Relaxed structures from a DFT study of atomic Cl adsorbed on Si-terminated tetragonal WSi2(112)

They can include metastable forms and reference structures, such as a clean host or a free molecule. Learned potentials proposed many of the starting structures, and made any amorphous part.

A slab (ClSi60W24), relaxed in rev-vdW-DF2 with the first 48 atoms held:
85
Lattice="12.8777 0 0 -3.2607 9.6582 0 0 0 25" pbc="T T F"
Si 3.079 3.092 6
Si 9.518 3.092 6
Si -0.154 6.311 6
Si 6.285 6.311 6
Si 3.051 9.531 6
Si 9.49 9.531 6
Si 5.51 2.3 6.67
Si 11.949 2.3 6.67
Si 2.276 5.519 6.67
Si 8.715 5.519 6.67
Si -0.957 8.739 6.67
Si 5.482 8.739 6.67
W 1.479 1.485 7.322
W 7.918 1.485 7.322
W 4.685 4.705 7.322
W 11.124 4.705 7.322
W 1.451 7.924 7.322
W 7.89 7.924 7.322
Si 3.887 0.671 7.973
Si 10.326 0.671 7.973
Si 0.654 3.89 7.973
Si 7.093 3.89 7.973
Si 3.86 7.109 7.973
Si 10.299 7.109 7.973
Si 3.085 3.098 8.643
Si 9.524 3.098 8.643
Si -0.148 6.317 8.643
Si 6.29 6.317 8.643
Si 3.057 9.537 8.643
Si 9.496 9.537 8.643
W 5.493 2.283 9.294
W 11.932 2.283 9.294
W 2.26 5.503 9.294
W 8.699 5.503 9.294
W -0.973 8.722 9.294
W 5.465 8.722 9.294
Si 1.462 1.468 9.946
Si 7.901 1.468 9.946
Si 4.668 4.688 9.946
Si 11.107 4.688 9.946
Si 1.435 7.907 9.946
Si 7.874 7.907 9.946
Si 3.893 0.676 10.616
Si 10.332 0.676 10.616
Si 0.66 3.896 10.616
Si 7.099 3.896 10.616
Si 3.866 7.115 10.616
Si 10.304 7.115 10.616
W 3.079 3.09 11.271
W 9.512 3.094 11.268
W -0.157 6.309 11.272
W 6.283 6.309 11.272
W 3.049 9.528 11.272
W 9.494 9.524 11.264
Si 5.504 2.299 11.876
Si 11.95 2.299 11.873
Si 2.268 5.519 11.876
Si 8.708 5.519 11.875
Si -0.965 8.739 11.877
Si 5.479 8.74 11.863
Si 7.909 1.448 12.771
Si 1.462 1.454 12.767
Si 4.674 4.672 12.759
Si 11.106 4.673 12.755
Si 1.436 7.891 12.759
Si 7.873 7.901 12.782
W 3.918 0.701 13.177
W 10.353 0.694 13.163
W 0.682 3.921 13.183
W 7.123 3.922 13.183
W 3.888 7.143 13.175
W 10.324 7.139 13.177
Si 3.086 3.043 13.887
Si 9.522 3.04 13.885
Si -0.15 6.264 13.889
Si 6.281 6.28 13.877
Si 3.063 9.472 13.888
Si 9.492 9.491 13.884
Si 5.737 2.187 14.37
Si 12.086 2.236 14.362
Si 2.5 5.428 14.365
Si 8.893 5.445 14.371
Si -0.752 8.646 14.375
Si 5.69 8.653 14.476
Cl 5.618 8.679 16.578

A slab (ClSi60W24), relaxed in rev-vdW-DF2 with the first 48 atoms held:
85
Lattice="12.8777 0 0 -3.2607 9.6582 0 0 0 25" pbc="T T F"
Si 3.079 3.092 6
Si 9.518 3.092 6
Si -0.154 6.311 6
Si 6.285 6.311 6
Si 3.051 9.531 6
Si 9.49 9.531 6
Si 5.51 2.3 6.67
Si 11.949 2.3 6.67
Si 2.276 5.519 6.67
Si 8.715 5.519 6.67
Si -0.957 8.739 6.67
Si 5.482 8.739 6.67
W 1.479 1.485 7.322
W 7.918 1.485 7.322
W 4.685 4.705 7.322
W 11.124 4.705 7.322
W 1.451 7.924 7.322
W 7.89 7.924 7.322
Si 3.887 0.671 7.973
Si 10.326 0.671 7.973
Si 0.654 3.89 7.973
Si 7.093 3.89 7.973
Si 3.86 7.109 7.973
Si 10.299 7.109 7.973
Si 3.085 3.098 8.643
Si 9.524 3.098 8.643
Si -0.148 6.317 8.643
Si 6.29 6.317 8.643
Si 3.057 9.537 8.643
Si 9.496 9.537 8.643
W 5.493 2.283 9.294
W 11.932 2.283 9.294
W 2.26 5.503 9.294
W 8.699 5.503 9.294
W -0.973 8.722 9.294
W 5.465 8.722 9.294
Si 1.462 1.468 9.946
Si 7.901 1.468 9.946
Si 4.668 4.688 9.946
Si 11.107 4.688 9.946
Si 1.435 7.907 9.946
Si 7.874 7.907 9.946
Si 3.893 0.676 10.616
Si 10.332 0.676 10.616
Si 0.66 3.896 10.616
Si 7.099 3.896 10.616
Si 3.866 7.115 10.616
Si 10.304 7.115 10.616
W 3.075 3.083 11.273
W 9.516 3.089 11.273
W -0.157 6.307 11.273
W 6.284 6.306 11.271
W 3.048 9.528 11.272
W 9.485 9.522 11.259
Si 5.503 2.302 11.877
Si 11.919 2.298 11.863
Si 2.273 5.517 11.876
Si 8.711 5.521 11.876
Si -0.981 8.734 11.877
Si 5.476 8.736 11.876
Si 1.507 1.438 12.676
Si 7.906 7.912 12.724
Si 7.911 1.448 12.751
Si 4.676 4.671 12.776
Si 11.124 4.666 12.769
Si 1.435 7.889 12.763
W 3.918 0.7 13.181
W 10.35 0.691 13.182
W 0.692 3.919 13.173
W 7.129 3.921 13.178
W 3.887 7.138 13.176
W 10.332 7.152 13.18
Si 3.086 3.037 13.889
Si 9.538 3.007 13.903
Si -0.146 6.263 13.891
Si 6.311 6.257 13.885
Si 3.06 9.47 13.888
Si -0.467 1.967 14.235
Si -0.795 8.675 14.349
Si 9.315 9.246 14.349
Si 5.747 2.185 14.369
Si 2.485 5.42 14.367
Si 8.998 5.364 14.358
Si 5.732 8.596 14.36
Cl 9.002 8.919 16.447
